Relaxed crystal structures

YNb2N4 (Cmcm), relaxed in r2SCAN:
{"group": "Cmcm", "cell": {"a": 3.122, "b": 10.196, "c": 10.31}, "sites": [["Y", "4c", 0, 0.3846, 0.25], ["Nb", "8f", 0, 0.1293, 0.0677], ["N", "4c", 0, 0.0564, 0.25], ["N", "4b", 0, 0.5, 0], ["N", "8f", 0, 0.2314, 0.6129]]}

Y2TiNb3N8 (Cm), relaxed in r2SCAN:
{"group": "Cm", "cell": {"a": 10.144, "b": 3.097, "c": 10.304, "beta": 90.39}, "sites": [["Y", "2a", 0.385, 0, 0.25], ["Y", "2a", 0.6129, 0, 0.7417], ["Nb", "2a", 0.1303, 0, 0.0696], ["Nb", "2a", 0.8702, 0, 0.9191], ["Nb", "2a", 0.1314, 0, 0.4345], ["Ti", "2a", 0.8654, 0, 0.5618], ["N", "2a", 0.0561, 0, 0.2461], ["N", "2a", 0.9415, 0, 0.7458], ["N", "2a", 0.4996, 0, -0.0045], ["N", "2a", 0.4976, 0, 0.4979], ["N", "2a", 0.2339, 0, 0.607], ["N", "2a", 0.7661, 0, 0.386], ["N", "2a", 0.2322, 0, 0.8816], ["N", "2a", 0.7653, 0, 0.1113]]}

Y4ZrIr2 (C2/c), relaxed in r2SCAN:
{"group": "C2/c", "cell": {"a": 15.907, "b": 6.523, "c": 6.899, "beta": 96.14}, "sites": [["Y", "8f", 0.0909, 0.1243, 0.427], ["Y", "8f", 0.2173, 0.5648, 0.3114], ["Zr", "4e", 0, 0.5522, 0.25], ["Ir", "8f", 0.0996, 0.2965, 0.0614]]}

Y2Zr3Ru2 (C2/c), relaxed in r2SCAN:
{"group": "C2/c", "cell": {"a": 15.572, "b": 6.257, "c": 6.693, "beta": 95.45}, "sites": [["Zr", "8f", 0.0859, 0.1189, 0.4129], ["Y", "8f", 0.2196, 0.5612, 0.3056], ["Zr", "4e", 0, 0.5689, 0.25], ["Ru", "8f", 0.0976, 0.2741, 0.0665]]}

YZrRh (Pnma), relaxed in PBEsol:
{"group": "Pnma", "cell": {"a": 6.968, "b": 4.577, "c": 8.133}, "sites": [["Y", "4c", 0.0145, 0.25, 0.6776], ["Zr", "4c", 0.1432, 0.25, 0.0794], ["Rh", "4c", 0.7728, 0.25, 0.0864]]}

YZrRu (Pnma), relaxed in PBEsol:
{"group": "Pnma", "cell": {"a": 6.959, "b": 4.497, "c": 8.199}, "sites": [["Y", "4c", 0.0143, 0.25, 0.6771], ["Zr", "4c", 0.1414, 0.25, 0.0752], ["Ru", "4c", 0.772, 0.25, 0.0903]]}

Y2Zr3Rh2 (C2/c), relaxed in r2SCAN:
{"group": "C2/c", "cell": {"a": 15.847, "b": 6.301, "c": 6.538, "beta": 95.11}, "sites": [["Zr", "8f", 0.0861, 0.1131, 0.4228], ["Y", "8f", 0.2195, 0.5646, 0.2954], ["Zr", "4e", 0, 0.5627, 0.25], ["Rh", "8f", 0.1023, 0.2797, 0.0624]]}

Y4ZrRh2N (C2/c), relaxed in PBEsol:
{"group": "C2/c", "cell": {"a": 15.603, "b": 6.387, "c": 6.716, "beta": 95.1}, "sites": [["Y", "8f", 0.0992, 0.1385, 0.4333], ["Y", "8f", 0.2205, 0.5526, 0.2999], ["Zr", "4e", 0, 0.5603, 0.25], ["Rh", "8f", 0.0969, 0.2944, 0.0483], ["N", "4d", 0.25, 0.25, 0.5]]}

Y4ZrRu2N (C2/c), relaxed in r2SCAN:
{"group": "C2/c", "cell": {"a": 15.629, "b": 6.41, "c": 6.818, "beta": 96.1}, "sites": [["Y", "8f", 0.0975, 0.1373, 0.4255], ["Y", "8f", 0.2195, 0.5512, 0.298], ["Zr", "4e", 0, 0.5681, 0.25], ["Ru", "8f", 0.0966, 0.2918, 0.046], ["N", "4d", 0.25, 0.25, 0.5]]}

Y4ZrRuRhN (C2), relaxed in PBEsol:
{"group": "C2", "cell": {"a": 15.502, "b": 6.377, "c": 6.73, "beta": 95.47}, "sites": [["Y", "4c", 0.0972, 0.138, 0.1802], ["Y", "4c", 0.9017, 0.8614, 0.3185], ["Y", "4c", 0.2207, 0.5493, 0.0473], ["Y", "4c", 0.7798, 0.4456, 0.4501], ["Zr", "2a", 0, 0.5602, 0], ["Zr", "2b", 0, 0.4343, 0.5], ["Ru", "4c", 0.096, 0.2931, 0.797], ["Rh", "4c", 0.9018, 0.7082, 0.702], ["N", "4c", 0.2503, 0.2485, 0.251]]}

Y4ZrRuRhN (C2), relaxed in r2SCAN:
{"group": "C2", "cell": {"a": 15.756, "b": 6.438, "c": 6.785, "beta": 95.93}, "sites": [["Y", "4c", 0.0976, 0.138, 0.1772], ["Y", "4c", 0.9011, 0.8621, 0.3218], ["Y", "4c", 0.2199, 0.5475, 0.0464], ["Y", "4c", 0.7807, 0.4474, 0.4508], ["Zr", "2a", 0, 0.5626, 0], ["Zr", "2b", 0, 0.4325, 0.5], ["Ru", "4c", 0.0953, 0.2941, 0.7955], ["Rh", "4c", 0.9022, 0.7083, 0.7035], ["N", "4c", 0.2504, 0.249, 0.2513]]}

Y4ZrRuRhN (Cc), relaxed in r2SCAN:
{"group": "Cc", "cell": {"a": 15.756, "b": 6.436, "c": 6.788, "beta": 95.99}, "sites": [["Y", "4a", 0.098, 0.1368, 0.428], ["Y", "4a", 0.9016, 0.8607, 0.5732], ["Y", "4a", 0.2182, 0.5492, 0.299], ["Y", "4a", 0.7786, 0.4485, 0.7025], ["Zr", "4a", 0.0009, 0.5655, 0.2536], ["Ru", "4a", 0.0946, 0.2939, 0.0477], ["Rh", "4a", 0.9017, 0.7081, 0.9559], ["N", "4a", 0.2506, 0.2494, 0.5015]]}

Y4ZrRuRhN (I4mm), relaxed in r2SCAN:
{"group": "I4mm", "cell": {"a": 3.453, "c": 27.647}, "sites": [["N", "2a", 0, 0, 0], ["Y", "2a", 0, 0, 0.5001], ["Y", "2a", 0, 0, 0.09], ["Rh", "2a", 0, 0, 0.6451], ["Y", "2a", 0, 0, 0.2087], ["Zr", "2a", 0, 0, 0.795], ["Ru", "2a", 0, 0, 0.347], ["Y", "2a", 0, 0, 0.9099]]}
